Relaxed crystal structures

Ca2NiHg (Fm-3m), relaxed in r2SCAN:
{"group": "Fm-3m", "cell": {"a": 7.182}, "sites": [["Ca", "8c", 0.25, 0.25, 0.25], ["Ni", "4a", 0, 0, 0], ["Hg", "4b", 0.5, 0.5, 0.5]]}

Ca2NiHg (Cmcm), relaxed in r2SCAN:
{"group": "Cmcm", "cell": {"a": 3.931, "b": 26.619, "c": 3.862}, "sites": [["Ca", "4c", 0, 0.059, 0.25], ["Ca", "4c", 0, 0.1941, 0.25], ["Ni", "4c", 0, 0.4772, 0.25], ["Hg", "4c", 0, 0.3739, 0.25]]}

Lu2NiPd (Fm-3m), relaxed in r2SCAN:
{"group": "Fm-3m", "cell": {"a": 6.704}, "sites": [["Lu", "8c", 0.25, 0.25, 0.25], ["Ni", "4a", 0, 0, 0], ["Pd", "4b", 0.5, 0.5, 0.5]]}

Ac2NiPd (Amm2), relaxed in r2SCAN:
{"group": "Amm2", "cell": {"a": 4.596, "b": 4.093, "c": 11.456}, "sites": [["Ac", "2a", 0, 0, 0.139], ["Ac", "2b", 0.5, 0, 0.8705], ["Ni", "2a", 0, 0, 0.4217], ["Pd", "2b", 0.5, 0, 0.5836]]}

Ac2NiPd (Pmma), relaxed in r2SCAN:
{"group": "Pmma", "cell": {"a": 4.608, "b": 4.086, "c": 11.418}, "sites": [["Ac", "2e", 0.25, 0, 0.1414], ["Ac", "2f", 0.25, 0.5, 0.6269], ["Ni", "2e", 0.25, 0, 0.4258], ["Pd", "2f", 0.25, 0.5, 0.9141]]}

AcNi (P63/mmc), relaxed in PBEsol:
{"group": "P6_3/mmc", "cell": {"a": 4.112, "c": 14.951}, "sites": [["Ac", "4f", "1/3", "2/3", 0.1222], ["Ni", "2b", 0, 0, 0.25], ["Ni", "2d", "1/3", "2/3", 0.75]]}

Ac2NiPd (C2/m), relaxed in r2SCAN:
{"group": "I2/m", "cell": {"a": 11.518, "b": 4.063, "c": 9.179, "beta": 89.98}, "sites": [["Ac", "4i", 0.1334, 0, 0.6156], ["Ac", "4i", 0.1331, 0, 0.1346], ["Ni", "4i", 0.4217, 0, 0.1202], ["Pd", "4i", 0.4164, 0, 0.6274]]}

Lu2NiPd (P4/mmm), relaxed in r2SCAN:
{"group": "P4/mmm", "cell": {"a": 3.339, "c": 6.723}, "sites": [["Lu", "2h", 0.5, 0.5, 0.2391], ["Ni", "1a", 0, 0, 0], ["Pd", "1b", 0, 0, 0.5]]}

LaAc3Ni2Pd2 (Pmm2), relaxed in r2SCAN:
{"group": "Pmm2", "cell": {"a": 4.589, "b": 4.066, "c": 11.264}, "sites": [["Ac", "1a", 0, 0, 0.144], ["Ac", "1c", 0.5, 0, 0.8558], ["La", "1b", 0, 0.5, 0.632], ["Ac", "1d", 0.5, 0.5, 0.383], ["Ni", "1a", 0, 0, 0.445], ["Ni", "1c", 0.5, 0, 0.5806], ["Pd", "1b", 0, 0.5, 0.9152], ["Pd", "1d", 0.5, 0.5, 0.0902]]}

LaAc3Ni2Pd2 (Pmm2), relaxed in PBEsol:
{"group": "Pmm2", "cell": {"a": 4.515, "b": 4.017, "c": 11.045}, "sites": [["Ac", "1a", 0, 0, 0.144], ["Ac", "1c", 0.5, 0, 0.854], ["La", "1b", 0, 0.5, 0.6317], ["Ac", "1d", 0.5, 0.5, 0.3793], ["Ni", "1a", 0, 0, 0.4426], ["Ni", "1c", 0.5, 0, 0.5784], ["Pd", "1b", 0, 0.5, 0.9147], ["Pd", "1d", 0.5, 0.5, 0.0873]]}

Lu2NiPd (R-3m), relaxed in r2SCAN:
{"group": "R-3m", "cell": {"a": 4.737, "c": 23.211}, "sites": [["Lu", "3a", 0, 0, 0], ["Lu", "3b", 0, 0, 0.5], ["Lu", "6c", 0, 0, 0.2454], ["Ni", "6c", 0, 0, 0.125], ["Pd", "6c", 0, 0, 0.3748]]}

Lu2NiPd (Pmma), relaxed in PBEsol:
{"group": "Pmma", "cell": {"a": 4.715, "b": 3.314, "c": 9.387}, "sites": [["Lu", "2f", 0.25, 0.5, 0.8831], ["Lu", "2f", 0.25, 0.5, 0.3652], ["Ni", "2e", 0.25, 0, 0.1233], ["Pd", "2e", 0.25, 0, 0.6232]]}

Lu2NiPd (P4/mmm), relaxed in r2SCAN:
{"group": "P4/mmm", "cell": {"a": 3.341, "c": 13.45}, "sites": [["Lu", "1c", 0.5, 0.5, 0], ["Lu", "2h", 0.5, 0.5, 0.2398], ["Lu", "1d", 0.5, 0.5, 0.5], ["Ni", "2g", 0, 0, 0.1202], ["Pd", "2g", 0, 0, 0.3706]]}
